Relaxed crystal structures

Al2CTe (I-42d), relaxed in r2SCAN:
{"group": "I-42d", "cell": {"a": 5.453, "c": 10.042}, "sites": [["Al", "8d", 0.1352, 0.25, 0.125], ["C", "4a", 0, 0, 0], ["Te", "4b", 0, 0, 0.5]]}
